Relaxed structures: In0.0625Al0.875Ga0.0625N/Al0.3125Ga0.6875N on AlN(10−10)

Each layer is strained to the substrate's lattice, and an alloy is one quasirandom cell.

Bulk In0.0625Al0.875Ga0.0625N, strained in its (10-10) plane (14 Al, 1 Ga, 1 In and 16 N atoms), relaxed in r2SCAN+rVV10:
32
Lattice="9.94 0 0 0 6.204 0 0 -3.102 5.4675" pbc="T T T"
N 0.622 1.551 0.942
In 3.732 1.551 0.91
N 5.841 1.551 0.9
Al 8.656 1.551 0.91
N 0.62 4.653 0.887
Al 3.694 4.653 0.926
N 5.603 4.653 0.911
Al 8.681 4.653 0.899
Al 1.176 -0.017 1.836
Al 6.247 -0.02 1.834
N 8.124 -0.016 1.837
Al 1.176 3.119 1.836
Al 6.247 3.122 1.834
N 8.124 3.118 1.837
N 3.046 -0.121 1.907
N 3.046 3.223 1.907
N 0.601 0.049 3.625
Al 3.71 0 3.632
N 5.617 -0.001 3.63
Al 8.671 0.011 3.646
N 0.601 3.054 3.625
Al 3.71 3.102 3.632
N 5.616 3.103 3.63
Al 8.671 3.091 3.646
N 3.108 -1.551 4.416
Ga 1.183 -1.55 4.541
Al 6.245 -1.551 4.533
N 8.127 -1.551 4.549
Al 1.222 1.551 4.561
N 3.135 1.551 4.569
Al 6.181 1.551 4.562
N 8.069 1.551 4.569

A superlattice of the two layers (38 Al, 24 Ga, 2 In and 64 N atoms), relaxed in r2SCAN:
128
Lattice="9.94 0 0 0 6.204 0 0 0 22.0364" pbc="T T T"
N 0.65 1.554 0.886
In 3.7 1.551 0.868
Al 8.686 1.553 0.939
N 0.624 4.649 0.891
Al 8.695 4.651 0.938
N 5.802 1.554 0.956
Al 3.686 4.651 0.954
N 5.585 4.65 0.977
Al 1.183 3.112 1.834
Al 1.182 6.193 1.828
Al 6.242 3.118 1.866
N 8.124 3.112 1.855
N 3.046 3.211 1.921
N 3.046 6.093 1.918
Al 6.242 6.189 1.86
N 8.125 6.194 1.851
Al 3.711 0.003 3.646
N 0.603 0.052 3.622
N 0.602 3.051 3.625
Al 3.711 3.098 3.648
N 5.617 0 3.653
Al 8.672 0.012 3.659
N 5.616 3.103 3.656
Al 8.672 3.09 3.66
N 3.114 4.653 4.439
Ga 1.188 4.653 4.542
Al 1.225 1.551 4.567
N 3.133 1.551 4.59
Al 6.181 1.551 4.578
N 8.07 1.551 4.575
Al 6.24 4.653 4.551
N 8.126 4.653 4.557
N 0.619 1.552 6.36
Al 3.693 1.551 6.415
N 5.6 1.552 6.388
Al 8.681 1.552 6.365
N 0.628 4.652 6.42
In 3.719 4.652 6.417
N 5.83 4.652 6.379
Al 8.66 4.653 6.38
Al 1.174 0.022 7.314
Al 6.243 0.02 7.302
N 8.122 0.016 7.294
Al 1.174 3.08 7.319
Al 6.243 3.083 7.307
N 8.123 3.086 7.297
N 3.039 0.135 7.413
N 3.04 2.967 7.416
Al 3.707 0.015 9.141
N 5.601 0 9.083
N 0.6 3.137 9.116
Al 3.708 3.088 9.146
N 5.603 3.103 9.094
Al 8.664 3.104 9.102
N 0.598 6.169 9.104
Al 8.664 6.202 9.097
Ga 1.221 1.546 10.035
Al 6.184 1.547 10.003
N 3.159 1.55 10.039
N 8.068 1.55 9.974
Al 1.228 4.658 10.022
N 3.125 4.654 10.032
Al 6.17 4.659 10.006
N 8.051 4.654 9.973
N 5.658 1.513 11.809
Ga 8.664 1.541 11.826
N 0.673 4.694 11.824
Al 3.705 4.663 11.835
N 5.584 4.695 11.801
Ga 8.68 4.664 11.813
N 0.652 1.513 11.884
Ga 3.727 1.54 11.866
Ga 1.23 3.11 12.792
N 3.159 3.139 12.766
Ga 6.183 3.114 12.757
N 8.109 3.11 12.782
Al 1.231 6.196 12.798
N 3.097 6.166 12.77
Al 6.182 6.196 12.762
N 8.046 6.196 12.788
N 0.701 0.001 14.616
Ga 3.691 0.001 14.612
N 5.616 0.001 14.555
Ga 8.704 0.002 14.604
Ga 3.689 3.1 14.622
N 5.607 3.102 14.598
Ga 8.702 3.1 14.616
N 0.689 3.1 14.66
Ga 6.196 4.659 15.549
Al 1.231 1.547 15.565
N 3.1 1.547 15.606
Ga 6.183 1.547 15.56
N 8.104 1.547 15.574
Al 1.216 4.656 15.561
N 3.076 4.656 15.553
N 8.114 4.657 15.567
N 0.675 1.586 17.371
Al 3.697 1.558 17.388
N 5.57 1.587 17.407
Ga 8.692 1.559 17.408
N 0.674 4.618 17.368
Ga 3.703 4.643 17.365
N 5.629 4.619 17.4
Ga 8.686 4.645 17.405
N 3.155 0.02 18.295
Ga 6.181 0.005 18.339
Al 1.231 3.104 18.326
N 3.093 3.078 18.293
Al 6.182 3.098 18.332
Ga 1.231 6.201 18.335
N 8.108 0 18.365
N 8.046 3.101 18.362
N 0.69 3.122 20.142
Ga 3.688 3.122 20.127
N 5.623 3.103 20.13
Ga 3.688 6.181 20.144
N 5.613 0 20.191
Ga 8.7 3.119 20.182
N 0.68 6.183 20.201
Ga 8.699 6.188 20.2
N 3.014 1.554 20.951
Al 1.167 1.559 21.082
Ga 6.25 1.561 21.111
Al 1.224 4.643 21.128
N 8.17 1.556 21.169
N 3.105 4.646 21.185
Ga 6.185 4.643 21.153
N 8.111 4.648 21.194
